Relaxed structures: P-6m2 NbN(10-10) on Pm-3m NdB6(111)

10 cells of NbN(10-10) on 3 of NdB6(111), with [0001] along [10-1]; the film is strained by +2.8% and +1.5% in the plane and −1.1% along its normal. The learned potential PET-MAD placed the film on the substrate, for up to three pairs of terminations. DFT then relaxed up to 6 Å on each side of the interface, with the rest of the substrate held and the rest of the film rigid, and the same atoms of each slab alone.

The interface (90 B, 50 N, 50 Nb and 15 Nd atoms), relaxed in r2SCAN+rVV10:
205
Lattice="5.8326 0 0 -2.9163 15.1534 0 0 0 36" pbc="T T F"
B 0.806 0.465 6.565
B 5.028 0.463 6.571
B 2.919 4.123 6.567
B 2.112 5.514 6.571
B 3.723 5.516 6.565
B 0.003 9.175 6.567
B -0.804 10.566 6.571
B 0.806 10.567 6.565
B 2.919 14.226 6.567
Nd -0.007 3.367 6.981
Nd 2.909 8.418 6.981
Nd -0.007 13.469 6.981
B 2.059 1.19 7.31
B 3.775 1.189 7.311
B 2.917 2.673 7.306
B -0.858 6.241 7.31
B 0.859 6.24 7.311
B 0 7.724 7.306
B -2.057 11.292 7.311
B 2.059 11.292 7.31
B 2.917 12.775 7.306
B 2.916 0.687 8.792
B 2.05 2.186 8.789
B 3.78 2.185 8.791
B -0.001 5.738 8.792
B -0.867 7.237 8.789
B 0.864 7.236 8.791
B 2.916 10.789 8.792
B -2.053 12.287 8.791
B 2.05 12.288 8.789
Nd 2.919 5.046 9.345
Nd 0.002 10.098 9.345
Nd -2.914 15.149 9.345
B 0.876 2.863 9.768
B 4.954 2.863 9.77
B -0.003 4.383 9.771
B 2.037 7.915 9.77
B 3.792 7.914 9.768
B 2.913 9.434 9.771
B -0.879 12.966 9.77
B 0.876 12.966 9.768
B -0.003 14.485 9.771
B 0.001 2.361 11.212
B 0.872 3.872 11.211
B 4.959 3.873 11.212
B 2.917 7.412 11.212
B 2.043 8.924 11.212
B 3.789 8.923 11.211
B 0.001 12.463 11.212
B -0.874 13.975 11.212
B 0.872 13.974 11.211
Nd 2.916 1.684 11.731
Nd 0 6.735 11.731
Nd 2.916 11.786 11.731
B 0.006 0.997 12.126
B 2.032 4.552 12.16
B 3.782 4.561 12.166
B 2.89 6.086 12.177
B -0.875 9.579 12.209
B 0.877 9.574 12.207
B 0.003 11.11 12.204
B -2.035 14.645 12.161
B 2.045 14.64 12.156
B 4.952 0.53 13.542
B 0.871 0.545 13.579
B 2.907 4.07 13.59
B 1.998 5.554 13.599
B 3.756 5.586 13.592
B -0.867 10.607 13.646
B 0.889 10.602 13.64
B 2.924 14.139 13.597
B 0.012 9.062 13.678
Nd -0.021 3.35 13.961
Nd -0.059 13.521 14.083
Nd 2.933 8.455 14.176
B 3.792 1.241 14.471
B 2.047 1.257 14.501
B 2.922 2.77 14.581
B 0.813 6.125 14.636
B -0.934 6.197 14.607
B -2.01 11.307 14.639
B 2.044 11.298 14.625
B 2.923 12.791 14.594
B -0.011 7.691 14.675
B 2.933 0.705 15.898
B 2.106 2.214 16.009
B 3.889 2.17 15.964
B 2.932 10.697 16.042
B -0.137 5.544 16.058
B -0.925 7.139 16.074
B 0.825 7.09 16.123
B -2.029 12.306 16.119
B 2.055 12.288 16.094
Nd 2.674 15.057 16.182
Nd 2.711 5.054 16.345
Nd 0.038 10.394 16.522
B 0.061 14.471 16.637
B 2.907 9.22 16.795
B 5.069 2.447 17.223
B -0.619 4.318 17.244
B 1.938 7.824 17.224
B 3.905 7.843 17.227
B -0.936 13.222 17.168
B 1.005 13.185 17.158
B 1.016 2.139 17.281
N 4.546 4.8 18.486
N 1.589 13.748 18.528
N 1.532 1.794 18.627
N 4.543 1.813 18.582
N 1.672 4.793 18.637
N -1.362 13.76 18.57
N -1.355 7.826 18.658
N 1.569 7.824 18.712
N -1.263 10.766 18.738
N 1.491 10.763 18.743
Nb 3.051 0.202 19.229
Nb 0.133 0.233 19.336
Nb 3.05 3.284 19.345
Nb 0.156 6.309 19.331
Nb 3.047 6.349 19.339
Nb 3.038 9.352 19.345
Nb 3.036 12.275 19.336
Nb 0.153 3.284 19.368
Nb 0.118 12.299 19.359
Nb 0.12 9.344 19.468
N 1.597 0.213 20.985
N 4.498 0.213 20.971
N 1.612 3.259 21.03
N 4.498 3.266 21.02
N 1.583 6.284 21.035
N 4.523 6.279 21.006
N -1.351 12.344 21.04
N 1.602 12.346 21.035
N -1.339 9.305 21.09
N 1.594 9.307 21.091
Nb 3.052 1.727 21.841
Nb 0.133 1.729 21.865
Nb 0.135 4.772 21.872
Nb 3.052 4.767 21.869
Nb 0.132 7.782 21.892
Nb 3.048 7.793 21.885
Nb 0.127 10.824 21.911
Nb 3.044 10.828 21.886
Nb 0.13 13.867 21.851
Nb 3.046 13.855 21.852
N 1.589 1.734 23.556
N 4.506 1.734 23.556
N 1.589 4.765 23.556
N 4.506 4.765 23.556
N -1.327 7.795 23.556
N 1.59 7.795 23.556
N -1.327 10.826 23.556
N 1.589 10.826 23.556
N -1.327 13.857 23.556
N 1.589 13.857 23.556
Nb 0.131 0.219 24.392
Nb 3.047 0.219 24.392
Nb 0.131 3.249 24.392
Nb 3.047 3.249 24.392
Nb 0.131 6.28 24.392
Nb 3.047 6.28 24.392
Nb 0.131 9.311 24.392
Nb 3.047 9.311 24.392
Nb 0.131 12.341 24.392
Nb 3.047 12.341 24.392
N 1.586 0.219 26.076
N 4.503 0.219 26.076
N 1.586 3.249 26.076
N 4.503 3.249 26.076
N 1.586 6.28 26.076
N 4.503 6.28 26.076
N -1.33 9.311 26.076
N 1.586 9.311 26.076
N -1.33 12.341 26.076
N 1.586 12.341 26.076
Nb 0.131 1.734 26.927
Nb 3.047 1.734 26.927
Nb 0.131 4.764 26.927
Nb 3.047 4.764 26.927
Nb 0.131 7.795 26.927
Nb 3.047 7.795 26.927
Nb 0.131 10.826 26.927
Nb 3.047 10.826 26.927
Nb 0.131 13.856 26.927
Nb 3.047 13.856 26.927
N 1.588 1.731 28.622
N 4.504 1.731 28.622
N 1.588 4.762 28.622
N 4.504 4.762 28.622
N -1.329 7.792 28.622
N 1.588 7.792 28.622
N -1.329 10.823 28.622
N 1.588 10.823 28.622
N -1.329 13.854 28.622
N 1.588 13.854 28.622
Nb 0.13 0.216 29.386
Nb 3.046 0.216 29.386
Nb 0.13 3.247 29.386
Nb 3.046 3.247 29.386
Nb 0.13 6.278 29.386
Nb 3.046 6.278 29.386
Nb 0.13 9.309 29.386
Nb 3.046 9.309 29.386
Nb 0.13 12.339 29.386
Nb 3.046 12.339 29.386

The strained slab of P-6m2 NbN(10-10) alone (50 N and 50 Nb atoms), relaxed in r2SCAN+rVV10:
100
Lattice="5.8326 0 0 -2.9163 15.1534 0 0 0 24" pbc="T T F"
N 1.538 1.707 6.704
N 4.454 1.707 6.704
N 1.538 4.738 6.704
N 4.454 4.738 6.704
N -1.378 7.768 6.704
N 1.538 7.768 6.704
N -1.378 10.799 6.704
N 1.538 10.799 6.704
N -1.378 13.83 6.704
N 1.538 13.83 6.704
Nb 0.08 0.192 7.263
Nb 2.996 0.192 7.263
Nb 0.08 3.223 7.263
Nb 2.996 3.223 7.263
Nb 0.08 6.253 7.263
Nb 2.996 6.253 7.263
Nb 0.08 9.284 7.263
Nb 2.996 9.284 7.263
Nb 0.08 12.315 7.263
Nb 2.996 12.315 7.263
N 1.538 0.192 9.023
N 4.454 0.192 9.023
N 1.538 3.222 9.023
N 4.454 3.222 9.023
N 1.538 6.253 9.023
N 4.454 6.253 9.023
N -1.378 9.284 9.023
N 1.538 9.284 9.023
N -1.378 12.315 9.023
N 1.538 12.315 9.023
Nb 0.08 1.707 9.841
Nb 2.996 1.707 9.841
Nb 0.08 4.738 9.841
Nb 2.996 4.738 9.841
Nb 0.08 7.768 9.841
Nb 2.996 7.768 9.841
Nb 0.08 10.799 9.841
Nb 2.996 10.799 9.841
Nb 0.08 13.83 9.841
Nb 2.996 13.83 9.841
N 1.538 1.707 11.531
N 4.455 1.707 11.531
N 1.538 4.738 11.531
N 4.455 4.738 11.531
N -1.378 7.768 11.531
N 1.538 7.768 11.531
N -1.378 10.799 11.531
N 1.538 10.799 11.531
N -1.378 13.83 11.531
N 1.538 13.83 11.531
Nb 0.08 0.192 12.368
Nb 2.996 0.192 12.368
Nb 0.08 3.222 12.368
Nb 2.996 3.222 12.368
Nb 0.08 6.253 12.368
Nb 2.996 6.253 12.368
Nb 0.08 9.284 12.368
Nb 2.996 9.284 12.368
Nb 0.08 12.314 12.368
Nb 2.996 12.314 12.368
N 1.535 0.192 14.052
N 4.451 0.192 14.052
N 1.535 3.222 14.052
N 4.451 3.222 14.052
N 1.535 6.253 14.052
N 4.451 6.253 14.052
N -1.381 9.284 14.052
N 1.535 9.284 14.052
N -1.381 12.314 14.052
N 1.535 12.314 14.052
Nb 0.079 1.707 14.903
Nb 2.996 1.707 14.903
Nb 0.079 4.737 14.903
Nb 2.996 4.737 14.903
Nb 0.079 7.768 14.903
Nb 2.996 7.768 14.903
Nb 0.079 10.799 14.903
Nb 2.996 10.799 14.903
Nb 0.079 13.829 14.903
Nb 2.996 13.829 14.903
N 1.536 1.704 16.598
N 4.453 1.704 16.598
N 1.536 4.735 16.598
N 4.453 4.735 16.598
N -1.38 7.765 16.598
N 1.536 7.765 16.598
N -1.38 10.796 16.598
N 1.536 10.796 16.598
N -1.38 13.827 16.598
N 1.536 13.827 16.598
Nb 0.079 0.19 17.361
Nb 2.995 0.19 17.361
Nb 0.079 3.22 17.361
Nb 2.995 3.22 17.361
Nb 0.079 6.251 17.361
Nb 2.995 6.251 17.361
Nb 0.079 9.282 17.361
Nb 2.995 9.282 17.361
Nb 0.079 12.312 17.361
Nb 2.995 12.312 17.361
